Relaxed point defects in NaTi2Ag3O6 (C2/m)

Each is one defect in a periodic cell, named by the atoms that it adds and removes. Nearby atoms may have rearranged, and its site needn't be the most stable one. Unless it was free, the lattice is the bulk crystal's, which may come from another functional.

One O vacancy (Ag18Na6O35Ti12, charge +2), loosely relaxed in r2SCAN:
71
Lattice="7.1322 0 -6.2366 -5.3503 9.2495 -0.0023 8.9186 0 6.2434" pbc="T T T"
Na 4.442 4.56 -6.141
O 6.129 1.702 -5.179
O 3.448 6.483 -5.191
Ag 3.576 3.058 -3.172
Ag 6.256 7.617 -3.154
Ag 9.201 0.002 -3.147
Ag 6.232 1.559 -3.102
Ag 8.921 2.938 -3.133
Ag 0.919 4.629 -3.09
Ag 6.254 4.586 -3.09
Ag 3.564 6.318 -3.134
Ag 0.882 7.671 -3.098
Ag -1.88 9.236 -3.016
O 8.635 0.001 -1.056
O 1.017 1.766 -1.092
O 11.724 1.759 -1.074
O 9.039 2.857 -1.073
O 3.706 3.008 -1.111
O -1.643 6.211 -1.119
O 3.686 6.409 -1.074
O 6.366 7.501 -1.077
O 8.603 9.243 -1.06
O 6.351 1.766 -1.03
O 0.666 4.606 -1.02
O 5.985 4.618 -1.047
O 11.318 4.633 -1.047
O 9.054 6.401 -1.021
O 0.993 7.48 -1.027
O -2.207 9.237 -0.815
Ti 2.741 1.769 -0.211
Ti -2.607 7.457 -0.212
Ti 5.345 6.189 -0.051
Na 10.699 0.007 0.031
Ti 8.018 1.524 -0.023
Ti 13.359 1.503 0.03
Ti -0.04 3.056 0.011
Ti 10.693 3.075 -0.029
Na 8.045 4.632 0.003
Ti 10.659 6.152 0.02
Ti 2.678 7.748 -0.005
Ti 8.017 7.724 0.043
Ti 5.428 3.134 0.086
Na 2.695 4.672 0.089
Ti 0.088 6.116 0.052
Na -0.04 9.244 0.065
O 4.269 1.787 1.012
O 9.656 1.78 1.036
O 1.67 2.742 1.049
O 12.328 2.819 1.045
O 6.992 6.393 1.022
O -1.089 7.438 1.011
O 4.308 7.482 1.038
O 7.386 0.009 1.073
O 7.011 2.881 1.086
O -0.591 4.583 1.098
O 4.743 4.647 1.08
O 10.112 4.637 1.09
O 1.648 6.389 1.092
O 9.688 7.522 1.07
O 7.399 9.244 1.126
Ag 7.104 0.003 3.124
Ag 4.477 1.628 3.086
Ag 9.785 1.609 3.086
Ag 4.465 4.644 3.137
Ag 7.148 6.158 3.053
Ag 4.443 7.639 3.094
Ag 7.144 3.038 3.16
Ag 1.785 6.226 3.158
O 7.268 2.852 5.225
O 4.59 7.461 5.156
Na 3.556 9.233 6.089

One O vacancy (Ag18Na6O35Ti12, charge +1, atomic moments summing to 0.6 μB), loosely relaxed in r2SCAN:
71
Lattice="7.1322 0 -6.2366 -5.3503 9.2495 -0.0023 8.9186 0 6.2434" pbc="T T T"
Na 4.449 4.56 -6.174
O 6.13 1.734 -5.182
O 3.458 6.4 -5.213
Ag 3.611 9.247 -3.299
Ag 3.586 3.06 -3.166
Ag 6.274 1.544 -3.104
Ag 8.928 2.947 -3.135
Ag 0.915 4.636 -3.1
Ag 6.251 4.603 -3.097
Ag 3.572 6.303 -3.139
Ag 0.931 7.705 -3.103
Ag 6.188 7.694 -3.142
Ag -1.868 9.239 -3.011
O 1.017 1.758 -1.076
O 11.729 1.753 -1.056
O 9.043 2.858 -1.064
O 3.699 2.989 -1.106
O 11.318 4.618 -1.056
O -1.653 6.246 -1.116
O 3.692 6.4 -1.065
O 6.374 7.498 -1.059
O 8.653 0.001 -1.048
O 6.362 1.763 -1.025
O 0.652 4.62 -1.039
O 5.986 4.62 -1.05
O 9.052 6.39 -1.029
O 1.005 7.492 -1.025
O 8.624 9.24 -1.046
O -2.196 9.242 -0.826
Ti 2.738 1.763 -0.171
Ti -2.615 7.472 -0.17
Ti 5.351 6.188 -0.052
Na 10.709 0.002 0.029
Ti 8.031 1.509 -0.031
Ti 13.37 1.509 0.031
Ti -0.029 3.072 0.01
Ti 10.697 3.065 -0.029
Na 8.045 4.622 -0.002
Ti 10.67 6.142 0.019
Ti 8.026 7.712 0.044
Ti 2.691 7.759 -0.016
Ti 5.432 3.125 0.093
Na 2.7 4.682 0.065
Ti 0.09 6.132 0.054
Na -0.038 9.247 0.066
O 4.294 1.798 1.009
O 9.665 1.769 1.044
O 1.68 2.829 1.026
O 7.005 6.383 1.031
O -1.064 7.434 1.005
O 4.318 7.484 1.045
O 7.385 0.006 1.084
O 12.341 2.828 1.051
O 7.017 2.882 1.087
O -0.6 4.595 1.088
O 4.746 4.645 1.078
O 10.104 4.627 1.084
O 1.652 6.387 1.088
O 9.692 7.494 1.067
O 7.415 9.242 1.133
Ag 4.406 1.546 3.1
Ag 9.784 1.6 3.099
Ag 4.45 4.623 3.128
Ag 7.152 6.167 3.061
Ag 4.439 7.642 3.106
Ag 1.749 9.248 3.132
Ag 7.128 3.025 3.156
Ag 1.767 6.226 3.152
O 7.269 2.853 5.214
O 4.587 7.475 5.17
Na 3.578 9.235 6.172

One Ag vacancy (Ag17Na6O36Ti12, charge -1), relaxed in r2SCAN:
71
Lattice="7.1322 0 -6.2366 -5.3503 9.2495 -0.0023 8.9186 0 6.2434" pbc="T T T"
Na 1.786 9.245 -6.183
O 6.106 1.777 -5.189
O 3.436 6.389 -5.184
Ag 3.59 3.021 -3.117
Ag 8.9 3.021 -3.117
Ag 0.902 4.605 -3.117
Ag 6.244 4.615 -3.117
Ag 3.575 6.213 -3.115
Ag 0.895 7.6 -3.122
Ag 6.251 7.656 -3.12
Ag 3.598 9.246 -3.108
O 14.004 0.008 -1.051
O 11.727 1.784 -1.051
O 3.688 2.864 -1.056
O 9.037 2.876 -1.053
O 0.613 4.625 -1.064
O 5.976 4.623 -1.066
O 11.312 4.629 -1.065
O -1.65 6.393 -1.056
O 9.052 6.392 -1.059
O 1.035 7.481 -1.058
O 6.378 7.488 -1.05
O -2.071 9.245 -1.074
O 3.302 9.244 -1.062
O 1.015 1.758 -1.042
O 6.381 1.786 -1.048
O 3.705 6.389 -1.045
Ti 7.976 1.556 -0.059
Na -0.001 9.245 -0.054
Na 10.701 0.01 -0.006
Ti 2.678 1.553 -0.009
Ti 5.39 3.045 -0.046
Ti 10.7 3.054 0.006
Na -2.683 4.638 -0.002
Na 2.678 4.616 -0.005
Na 8.035 4.639 0.017
Ti 0.01 6.145 -0.034
Ti 5.344 6.147 0.017
Ti 10.697 6.156 -0.006
Ti -2.668 7.719 0.018
Ti 2.679 7.72 0.016
Ti 8.02 7.726 -0.004
Ti 13.431 1.563 0.055
Ti -0.034 3.042 0.062
O 4.342 1.754 1.036
O 1.657 6.383 1.047
O -1.015 7.487 1.046
O 2.076 0.004 1.077
O 7.396 0.011 1.057
O 9.682 1.773 1.052
O 1.666 2.858 1.057
O 7.012 2.888 1.068
O 12.364 2.867 1.063
O -0.617 4.626 1.069
O 4.74 4.635 1.063
O 10.096 4.628 1.069
O 7.002 6.391 1.052
O 4.326 7.495 1.062
O 9.665 7.473 1.059
O 7.398 9.247 1.062
Ag 7.134 0.021 3.121
Ag 4.466 1.61 3.113
Ag 9.801 1.604 3.124
Ag 7.138 3.061 3.126
Ag 4.454 4.625 3.115
Ag 1.778 6.213 3.112
Ag 7.129 6.216 3.119
Ag 4.455 7.666 3.135
Ag 7.099 9.244 3.11
O 7.254 2.897 5.182
O 4.589 7.498 5.202

One Ti vacancy (Ag18Na6O36Ti11, charge -4), relaxed in r2SCAN:
71
Lattice="7.1322 0 -6.2366 -5.3503 9.2495 -0.0023 8.9186 0 6.2434" pbc="T T T"
O 3.435 6.36 -5.196
O 5.877 1.548 -5.05
Ag 8.922 0.01 -3.127
Ag 6.208 1.58 -3.078
Ag 3.569 3.03 -3.115
Ag 8.938 3.023 -3.088
Ag 6.256 4.648 -3.065
Ag 3.56 6.204 -3.131
Ag 0.896 7.698 -3.11
Ag 6.242 7.651 -3.125
O 1.219 1.592 -1.188
O 0.68 4.897 -1.206
O 8.683 0.031 -1.063
O 3.747 2.885 -1.052
O 11.361 4.626 -1.06
O 3.688 6.375 -1.056
O 9.057 6.373 -1.051
O 6.353 7.456 -1.056
O -1.947 9.182 -1.054
O 8.624 9.19 -1.062
O 11.583 1.712 -1.039
O 6.398 1.767 -1.042
O 9.01 2.912 -1.037
O 5.982 4.62 -1.034
O -1.691 6.364 -1.044
O 1.065 7.62 -1.042
Na 5.378 0.011 0.006
Na -0.01 0.125 -0.018
Ti 2.567 1.592 -0.004
Ti 8.038 1.56 -0.008
Ti 13.455 1.586 0.001
Ti 5.32 3.049 0.048
Ti 10.731 3.07 -0.028
Na -2.553 4.561 0.04
Na 2.555 4.557 -0.024
Na 8.031 4.643 -0.012
Ti -0.005 6.041 -0.002
Ti 5.339 6.147 0.002
Ti 10.728 6.185 -0.01
Ti -2.606 7.75 -0.001
Ti 2.639 7.704 -0.021
Ti 8.007 7.731 0.044
Na 5.322 9.227 0.007
O 9.671 1.772 1.045
O 7.049 2.902 1.042
O 10.061 4.639 1.03
O -1.028 7.598 1.05
O 7.433 0.025 1.075
O 4.46 1.717 1.055
O 12.306 2.882 1.063
O 4.689 4.615 1.064
O 6.992 6.329 1.058
O 1.708 6.411 1.052
O 4.347 7.475 1.056
O 9.675 7.499 1.057
O 7.277 9.139 1.056
O -3.34 9.229 1.053
O 1.914 2.792 1.165
O -0.634 4.865 1.197
Ag 4.457 1.554 3.125
Ag 9.834 1.606 3.08
Ag 7.121 3.018 3.098
Ag 4.457 4.612 3.121
Ag 9.804 4.679 3.061
Ag 1.791 6.213 3.119
Ag 7.129 6.192 3.135
Ag 4.467 7.674 3.124
Ag 1.787 9.246 3.126
Ag 7.12 9.221 3.124
O 7.002 2.777 5.084
O 4.568 7.513 5.192

One Ti vacancy (Ag18Na6O36Ti11, charge -3, atomic moments summing to 0.9 μB), relaxed in r2SCAN:
71
Lattice="7.1322 0 -6.2366 -5.3503 9.2495 -0.0023 8.9186 0 6.2434" pbc="T T T"
O 3.436 6.36 -5.194
O 5.88 1.582 -5.055
Ag 6.193 1.589 -3.081
Ag 3.567 3.018 -3.114
Ag 8.971 2.989 -3.095
Ag 6.256 4.657 -3.064
Ag 3.564 6.205 -3.131
Ag 0.898 7.688 -3.11
Ag 6.243 7.65 -3.125
Ag 3.571 9.248 -3.131
O 1.22 1.61 -1.191
O 0.667 4.885 -1.203
O 8.68 0.032 -1.067
O 3.75 2.877 -1.055
O 11.362 4.627 -1.063
O 3.689 6.375 -1.058
O 9.058 6.375 -1.05
O 6.356 7.456 -1.059
O -1.954 9.186 -1.056
O 8.62 9.192 -1.061
O 11.593 1.722 -1.049
O 6.397 1.772 -1.048
O 9.014 2.907 -1.049
O 5.981 4.62 -1.035
O -1.688 6.365 -1.042
O 1.063 7.612 -1.046
Na 5.376 0.011 0.008
Na -0.01 0.13 -0.021
Ti 8.037 1.547 -0.011
Ti 2.576 1.58 -0.008
Ti 13.435 1.568 0.003
Ti 5.326 3.061 0.046
Ti 10.723 3.085 -0.025
Na -2.549 4.556 0.043
Na 2.555 4.556 -0.027
Na 8.031 4.641 -0.008
Ti -0.003 6.047 0.001
Ti 5.337 6.154 0.004
Ti 10.732 6.194 -0.011
Ti -2.609 7.743 0
Ti 2.641 7.698 -0.021
Ti 8.01 7.721 0.041
Na 5.324 9.23 0.006
O 9.666 1.783 1.048
O 10.067 4.639 1.035
O 7.436 0.026 1.074
O 4.45 1.725 1.064
O 7.043 2.898 1.051
O 12.302 2.873 1.065
O 4.688 4.617 1.07
O 6.991 6.335 1.063
O 1.707 6.412 1.054
O 4.346 7.477 1.056
O 9.678 7.503 1.061
O -1.03 7.594 1.053
O 7.29 9.15 1.058
O -3.337 9.234 1.052
O 1.89 2.785 1.164
O -0.622 4.859 1.202
Ag 4.456 1.584 3.124
Ag 9.841 1.618 3.079
Ag 7.076 2.976 3.102
Ag 4.457 4.622 3.122
Ag 9.807 4.688 3.066
Ag 1.793 6.219 3.12
Ag 7.127 6.2 3.138
Ag 4.467 7.671 3.122
Ag 1.786 9.231 3.125
Ag 7.123 9.217 3.125
O 7.032 2.76 5.085
O 4.568 7.515 5.189

One interstitial O atom (Ag18Na6O37Ti12, charge -2), loosely relaxed in r2SCAN:
73
Lattice="7.1322 0 -6.2366 -5.3503 9.2495 -0.0023 8.9186 0 6.2434" pbc="T T T"
O 6.113 1.733 -5.221
O 3.467 6.363 -5.095
Ag 6.238 1.597 -3.166
Ag 8.909 2.978 -3.166
Ag 6.187 4.585 -3.168
Ag 3.589 0.006 -3.097
Ag 3.547 3.013 -3.141
Ag 6.325 7.617 -3.128
Ag 3.561 6.251 -3.007
Ag 0.952 7.666 -3.024
Ag 3.579 9.215 -3.04
O 1.02 1.734 -1.083
O 6.366 1.823 -1.124
O 11.732 1.785 -1.08
O 3.69 2.829 -1.087
O 9.085 2.901 -1.109
O 0.569 4.578 -1.137
O 5.955 4.619 -1.118
O 11.342 4.649 -1.061
O -1.697 6.388 -1.051
O 6.463 7.469 -1.078
O 13.993 0.004 -1.007
O 9.088 6.388 -0.982
O -2.084 9.226 -1.048
O 3.306 9.23 -0.972
O 3.679 6.415 -0.935
O 1.038 7.499 -0.941
Na 2.681 4.579 -0.152
Na 5.311 0.028 -0.127
Na 10.74 0.024 -0.127
Ti 8.014 1.51 -0.071
Na 8.032 4.627 -0.058
Ti 2.669 1.528 -0.022
Ti 13.377 1.521 -0.012
Ti -0.026 3.091 -0.031
Ti 5.374 3.122 -0.005
Ti 10.688 3.093 -0.019
Na 13.361 4.614 -0.006
Ti 0.037 6.167 -0.048
Ti 5.337 6.203 -0.033
Ti 10.707 6.187 0.018
Na -5.334 9.245 -0.005
Ti -2.665 7.673 0.084
Ti 8.049 7.689 0.058
Ti 2.674 7.703 0.513
O 7.185 0.223 0.976
O 4.323 1.778 1.02
O 9.667 1.773 1.016
O 1.637 2.855 1.009
O 6.992 2.949 1.007
O 12.343 2.854 1.044
O -0.681 4.564 1.02
O 4.718 4.649 1.042
O 1.586 6.073 0.98
O 4.62 7.585 0.99
O 2.073 0.007 1.117
O 12.747 0.005 1.095
O 10.087 4.617 1.055
O 7.076 6.349 1.051
O -0.984 7.476 1.055
O 9.718 7.51 1.128
O 2.658 7.703 2.371
Ag 6.926 0.245 3.132
Ag 4.425 1.646 3.086
Ag 9.785 1.58 3.086
Ag 7.124 3.099 3.085
Ag 9.794 4.613 3.081
Ag 4.466 4.677 3.109
Ag 7.166 6.209 3.121
Ag 1.678 5.856 3.173
Ag 4.738 7.723 3.172
O 7.246 2.858 5.162
O 4.619 7.477 5.281

One interstitial O atom (Ag18Na6O37Ti12, charge -1, atomic moments summing to 0.9 μB), relaxed in r2SCAN:
73
Lattice="7.1322 0 -6.2366 -5.3503 9.2495 -0.0023 8.9186 0 6.2434" pbc="T T T"
O 6.115 1.731 -5.225
O 3.453 6.368 -5.112
Ag 6.24 1.596 -3.164
Ag 6.213 4.589 -3.16
Ag 3.594 0.009 -3.102
Ag 3.559 3.017 -3.13
Ag 8.901 3.018 -3.15
Ag 6.274 7.613 -3.133
Ag 0.956 7.672 -3.058
Ag 3.551 6.248 -3.026
Ag 3.56 9.218 -3.044
O 13.956 -0.001 -1.051
O 1.021 1.754 -1.083
O 6.367 1.814 -1.114
O 11.719 1.777 -1.072
O 3.687 2.84 -1.069
O 9.061 2.878 -1.09
O 0.598 4.6 -1.111
O 5.963 4.605 -1.106
O 11.327 4.624 -1.063
O -1.666 6.391 -1.059
O 6.432 7.463 -1.078
O -2.104 9.228 -1.062
O 3.688 6.419 -0.955
O 9.072 6.374 -0.988
O 1.05 7.498 -0.981
O 3.307 9.22 -0.959
Na 5.298 0.02 -0.149
Na 10.74 0.012 -0.073
Ti 8.012 1.523 -0.081
Na 2.68 4.605 -0.086
Ti 0.041 6.186 -0.077
Ti 5.354 6.163 -0.09
Ti 2.653 1.532 -0.035
Ti 13.378 1.523 -0.021
Ti -0.019 3.098 -0.004
Ti 5.354 3.094 0.026
Ti 10.692 3.081 0.007
Na 8.029 4.612 -0.028
Ti 10.707 6.168 0
Ti -2.674 7.685 0.088
Ti 8.05 7.688 0.057
Ti 2.699 7.739 0.454
O 7.162 0.159 0.979
O 4.316 1.761 1.031
O 9.652 1.763 1.025
O 12.344 2.847 1.049
O 1.639 2.858 1.023
O 6.989 2.906 1.029
O -0.646 4.593 1.027
O 4.729 4.633 1.045
O 1.624 6.213 1.023
O 7.055 6.356 1.047
O -0.995 7.484 1.044
O 4.562 7.534 1.018
O 2.053 0.002 1.104
O 12.762 0.002 1.092
O 10.087 4.614 1.062
O 9.714 7.512 1.097
O 2.795 7.899 2.492
Ag 6.837 0.231 3.085
Ag 4.383 1.643 3.101
Ag 9.791 1.596 3.091
Ag 7.132 3.084 3.098
Ag 4.464 4.634 3.109
Ag 9.818 4.614 3.098
Ag 7.216 6.188 3.113
Ag 4.805 7.594 3.133
Ag 1.696 5.951 3.171
O 7.251 2.86 5.166
O 4.629 7.441 5.235
Na 6.237 4.621 6.234
Na 3.573 9.235 6.172

One interstitial Ag atom (Ag19Na6O36Ti12, charge +1), loosely relaxed in r2SCAN:
73
Lattice="7.1322 0 -6.2366 -5.3503 9.2495 -0.0023 8.9186 0 6.2434" pbc="T T T"
Na 1.784 9.248 -6.163
O 6.096 1.765 -5.184
O 3.408 6.385 -5.18
Ag 6.285 1.648 -3.147
Ag 3.591 3.031 -3.098
Ag 8.857 3.105 -3.096
Ag 6.228 4.562 -3.105
Ag 3.5 6.133 -3.107
Ag 0.943 7.568 -3.146
Ag 3.569 9.246 -3.114
Ag 6.041 7.367 -3.027
O 6.424 1.816 -1.08
O 0.611 4.616 -1.05
O 1.075 7.416 -1.079
O -2.207 9.248 -1.114
O 3.276 9.239 -1.071
O 0.995 1.779 -1.047
O 11.721 1.784 -1.01
O 3.706 2.837 -1.037
O 9.062 2.873 -1.033
O 5.973 4.608 -1.045
O 11.311 4.631 -1.047
O -1.638 6.423 -1.046
O 3.716 6.364 -1.038
O 9.03 6.386 -1.05
O 6.369 7.466 -1.003
O 8.681 9.247 -1.004
Na -0.063 9.239 -0.923
Ti 2.628 1.548 -0.009
Ti 13.365 1.538 -0.009
Ti 8.064 1.558 -0.022
Ti -0.029 3.08 0.02
Ti 5.363 3.102 0.013
Na -2.679 4.642 -0.008
Na 2.677 4.613 0.033
Na 8.028 4.614 0.026
Ti 0.006 6.131 -0.009
Ti 5.372 6.15 0.047
Ti 10.675 6.156 -0.018
Ti -2.722 7.698 0.02
Ti 2.71 7.677 -0.009
Ti 8.023 7.711 0.031
Na 5.34 9.247 -0.017
Ti 10.719 3.106 0.074
O 2.072 0.001 1.08
O 12.722 0.004 1.055
O 4.283 1.796 1.069
O 9.705 1.777 1.065
O 6.991 2.816 1.066
O 1.624 2.858 1.068
O 12.367 2.885 1.085
O -0.626 4.625 1.075
O 4.741 4.609 1.091
O 10.074 4.635 1.092
O 1.639 6.409 1.061
O 7.02 6.362 1.084
O -1.072 7.433 1.081
O 4.35 7.454 1.067
O 9.663 7.478 1.059
O 2.237 9.242 1.121
Ag 0.112 9.241 1.736
Ag 12.33 0.001 3.068
Ag 9.872 1.68 3.126
Ag 7.116 3.002 3.13
Ag 9.793 4.615 3.141
Ag 4.461 4.686 3.142
Ag 7.166 6.208 3.14
Ag 1.756 6.256 3.124
Ag 4.535 7.583 3.129
Ag 4.256 1.874 3.199
Ag 7.611 0.003 3.289
O 7.25 2.87 5.193
O 4.563 7.481 5.2

One interstitial Ti atom (Ag18Na6O36Ti13, charge +4), loosely relaxed in r2SCAN:
73
Lattice="7.1322 0 -6.2366 -5.3503 9.2495 -0.0023 8.9186 0 6.2434" pbc="T T T"
Na 4.46 4.643 -6.207
Na 1.746 9.242 -6.114
O 6.091 1.778 -5.186
O 3.44 6.416 -5.18
Ag 6.33 1.723 -3.175
Ag 0.983 7.495 -3.187
Ag 8.902 3.122 -3.116
Ag 0.896 4.589 -3.1
Ag 6.247 4.614 -3.098
Ag 3.544 6.114 -3.124
Ag 3.551 9.247 -3.08
Ag 3.6 2.997 -3.032
Ag 6.06 7.443 -2.977
Na -0.062 9.245 -1.256
O 6.431 1.837 -1.116
O 9.039 6.396 -1.064
O 1.075 7.404 -1.121
O -2.222 9.242 -1.146
O 14.008 0.003 -1.019
O 0.967 1.741 -1.049
O 11.707 1.793 -0.995
O 9.057 2.911 -1.048
O 0.663 4.595 -1.05
O 6.004 4.643 -1.032
O 11.318 4.619 -1.026
O 3.716 6.317 -1.046
O 6.345 7.447 -0.967
O 3.257 9.24 -0.991
O 3.74 2.777 -0.926
O -1.607 6.464 -0.918
Ti 2.549 1.507 -0.068
Ti 8.088 1.647 -0.09
Ti 5.441 3.161 -0.06
Ti 0.086 6.065 -0.064
Ti 2.725 7.589 -0.114
Na 10.68 0.001 0.009
Ti 13.354 1.55 -0.004
Ti 10.66 6.142 -0.019
Ti -2.803 7.719 -0.032
Ti 8.022 7.72 0.031
Ti -0.046 3.073 0.056
Ti 10.736 3.114 0.122
Na 2.709 4.562 0.082
Na 8.045 4.659 0.068
Ti 5.38 6.163 0.162
O 12.729 0.012 1.038
O 1.659 6.392 1.042
O 9.651 7.458 1.044
O 4.494 1.479 1.119
O 9.646 1.758 1.067
O 1.65 2.813 1.067
O 7.007 2.833 1.057
O 12.353 2.87 1.123
O 4.757 4.566 1.117
O 10.08 4.644 1.104
O -0.604 4.656 1.084
O 6.998 6.389 1.146
O 4.285 7.481 1.075
O -0.86 7.746 1.14
O -3.275 9.247 1.093
O 1.81 9.239 1.098
Ti 0.072 9.241 1.569
Ag 12.245 0.002 3.021
Ag 9.822 1.667 3.123
Ag 7.125 3.02 3.128
Ag 1.768 6.252 3.11
Ag 4.48 7.593 3.128
Ag 4.289 1.815 3.228
Ag 4.47 4.657 3.168
Ag 7.174 6.24 3.226
Ag 7.514 0.008 3.271
O 7.266 2.879 5.196
O 4.546 7.514 5.194

One interstitial Ti atom (Ag18Na6O36Ti13, charge +3, atomic moments summing to 0.8 μB), loosely relaxed in r2SCAN:
73
Lattice="7.1322 0 -6.2366 -5.3503 9.2495 -0.0023 8.9186 0 6.2434" pbc="T T T"
Na 4.46 4.638 -6.201
Na 1.755 9.242 -6.107
O 6.101 1.786 -5.173
O 3.447 6.411 -5.175
Ag 6.365 1.793 -3.167
Ag 1.015 7.446 -3.183
Ag 8.915 0 -3.082
Ag 8.949 3.115 -3.107
Ag 0.901 4.569 -3.091
Ag 6.258 4.676 -3.085
Ag 3.594 6.134 -3.116
Ag 3.594 3.006 -3.037
Ag 6.115 7.557 -2.979
Na -0.08 9.246 -1.391
O 6.43 1.834 -1.107
O 9.037 6.38 -1.052
O 1.078 7.41 -1.117
O -2.241 9.246 -1.148
O 0.967 1.754 -1.033
O 11.718 1.786 -0.968
O 3.724 2.805 -0.952
O 9.063 2.898 -1.035
O 0.653 4.604 -1.042
O 6.001 4.641 -1.019
O 11.322 4.61 -1.018
O 3.722 6.332 -1.036
O 3.273 9.239 -1.006
O 8.689 9.248 -0.977
O -1.622 6.444 -0.946
O 6.356 7.447 -0.94
Ti 2.569 1.519 -0.054
Ti 8.084 1.627 -0.073
Ti 0.066 6.085 -0.05
Ti 2.724 7.609 -0.096
Ti 13.358 1.54 0.004
Ti 5.42 3.152 -0.043
Ti 10.662 6.138 -0.016
Ti -2.785 7.712 -0.021
Ti 8.023 7.722 0.038
Na 5.33 9.248 0.014
Ti -0.04 3.079 0.059
Ti 10.741 3.103 0.127
Na 2.701 4.584 0.075
Na 8.046 4.647 0.074
Ti 5.387 6.163 0.161
O 1.649 6.406 1.048
O 2.08 0 1.093
O 12.719 0.005 1.056
O 4.447 1.538 1.068
O 9.649 1.754 1.077
O 1.657 2.827 1.072
O 6.997 2.822 1.065
O 12.36 2.874 1.136
O 4.748 4.563 1.121
O 10.085 4.636 1.112
O -0.604 4.667 1.092
O 9.662 7.449 1.054
O 4.291 7.477 1.085
O -0.901 7.699 1.081
O 1.887 9.24 1.081
O 7.005 6.37 1.155
Ti 0.062 9.246 1.359
Ag 6.82 9.246 3.014
Ag 9.772 1.647 3.139
Ag 7.113 3.019 3.139
Ag 1.759 6.246 3.118
Ag 4.43 7.589 3.142
Ag 4.332 1.713 3.228
Ag 4.472 4.618 3.174
Ag 7.16 6.228 3.22
Ag 2.061 9.248 3.256
O 7.263 2.883 5.21
O 4.546 7.501 5.205

O in place of one Na atom (Ag18Na5O37Ti12, charge -1), loosely relaxed in r2SCAN:
72
Lattice="7.1322 0 -6.2366 -5.3503 9.2495 -0.0023 8.9186 0 6.2434" pbc="T T T"
Na 4.465 4.623 -6.195
O 6.502 1.101 -5.839
O 3.432 6.394 -5.188
O 5.918 2.06 -4.907
Ag 3.575 3.031 -3.118
Ag 8.912 2.991 -3.126
Ag 6.278 4.612 -3.121
Ag 3.568 6.192 -3.13
Ag 0.903 7.636 -3.137
Ag 6.24 7.627 -3.132
Ag -1.745 9.231 -3.143
Ag 3.579 9.232 -3.147
Ag 6.206 1.568 -2.939
O 1.209 1.898 -1.202
O 8.428 9.163 -1.211
O 11.756 1.753 -1.067
O 9.052 2.843 -1.062
O 0.62 4.583 -1.087
O 5.995 4.585 -1.051
O 11.335 4.616 -1.059
O 3.703 6.342 -1.065
O -1.643 6.372 -1.071
O 9.068 6.371 -1.086
O 6.356 7.429 -1.065
O 1.033 7.48 -1.071
O -2.032 9.229 -1.094
O 3.313 9.227 -1.094
O 3.768 2.857 -1.042
O 6.376 1.697 -0.936
Ti 2.669 1.506 -0.053
Ti 13.42 1.485 -0.071
Ti 0.033 3.019 -0.059
Ti 8.065 1.519 -0.003
Ti 10.74 3.093 0.005
Na 2.67 4.586 0.001
Na 8.058 4.615 0.002
Ti -0.017 6.14 -0.019
Ti 5.375 6.143 -0.021
Ti 10.707 6.212 -0.02
Ti -2.713 7.724 -0.012
Ti 2.689 7.679 -0.028
Ti 8.068 7.705 -0.03
Na 5.389 9.222 -0.034
Ti 5.359 3.072 0.073
Na -0.002 9.214 0.059
O 9.715 1.714 1.013
O 12.334 2.827 1.047
O -0.566 4.623 1.049
O 1.673 6.369 1.022
O 7.006 6.375 1.037
O -1.023 7.44 1.04
O 4.341 7.47 1.03
O 2.1 9.216 1.041
O 4.333 1.756 1.064
O 1.618 2.795 1.051
O 7.058 2.857 1.081
O 4.736 4.61 1.086
O 10.107 4.611 1.053
O 9.648 7.411 1.058
O -3.202 9.238 1.061
O 7.48 9.244 1.057
Ag 9.856 1.581 3.05
Ag 4.462 1.573 3.115
Ag 7.157 3.041 3.139
Ag 4.471 4.62 3.135
Ag 9.824 4.606 3.103
Ag 1.799 6.193 3.085
Ag 7.14 6.213 3.105
Ag 4.467 7.661 3.097
Ag 1.757 9.214 3.053
O 7.238 2.912 5.209
O 4.617 7.452 5.153

O in place of one Na atom (Ag18Na5O37Ti12, charge -3), loosely relaxed in r2SCAN:
72
Lattice="7.1322 0 -6.2366 -5.3503 9.2495 -0.0023 8.9186 0 6.2434" pbc="T T T"
Na 4.49 4.569 -6.126
O 6.498 1.084 -5.482
O 3.45 6.359 -5.182
O 5.441 2.953 -4.754
Ag 6.375 1.324 -3.264
Ag 0.924 7.616 -3.179
Ag 6.267 7.631 -3.174
Ag 3.514 3.008 -3.103
Ag 8.928 2.997 -3.126
Ag 6.326 4.655 -3.103
Ag 3.588 6.173 -3.123
Ag 3.63 9.218 -3.146
O 6.358 1.742 -1.12
O 1.094 1.799 -1.119
O 11.738 1.763 -1.094
O 8.988 2.866 -1.076
O 0.619 4.59 -1.11
O 5.992 4.597 -1.057
O 11.371 4.59 -1.078
O -1.642 6.326 -1.082
O 9.076 6.345 -1.112
O 3.73 6.354 -1.067
O 1.088 7.51 -1.114
O 6.389 7.45 -1.09
O -2.043 9.204 -1.109
O 3.347 9.247 -1.097
O 8.565 9.211 -1.137
O 3.696 2.851 -1.046
Ti 2.585 1.488 -0.089
Ti 10.715 3.022 -0.106
Ti 0.056 6.115 -0.139
Ti 8.111 7.757 -0.111
Na 10.779 0.007 -0.027
Ti 8.009 1.516 -0.035
Ti 5.338 3.022 -0.014
Na 2.653 4.576 -0.002
Na 8.042 4.611 0.029
Ti 5.408 6.135 -0.002
Ti 10.708 6.169 -0.011
Ti -2.686 7.7 0.003
Ti 2.729 7.694 -0.029
Na -0.005 9.219 -0.04
Ti 13.569 1.576 0.271
Ti -0.117 2.943 0.257
O 4.359 1.731 1.026
O 9.603 1.711 1.011
O 10.094 4.61 1.023
O 1.749 6.425 0.994
O 7.007 6.357 1.031
O 9.658 7.387 1.027
O -1.005 7.461 0.989
O 4.378 7.508 1.028
O 2.044 9.23 1.019
O 12.082 2.67 1.112
O 1.673 2.798 1.071
O 6.991 2.824 1.053
O 4.726 4.604 1.051
O -0.287 4.777 1.117
O -3.194 9.208 1.059
O 7.452 9.198 1.072
Ag 4.494 1.574 3.089
Ag 9.788 1.579 3.085
Ag 4.488 4.598 3.107
Ag 9.806 4.57 3.081
Ag 1.816 6.2 3.054
Ag 7.149 6.186 3.091
Ag 4.484 7.648 3.105
Ag 1.779 9.239 3.081
Ag 7.162 9.2 3.103
Ag 7.161 2.961 3.152
O 4.645 7.399 5.148
O 7.296 2.814 5.221
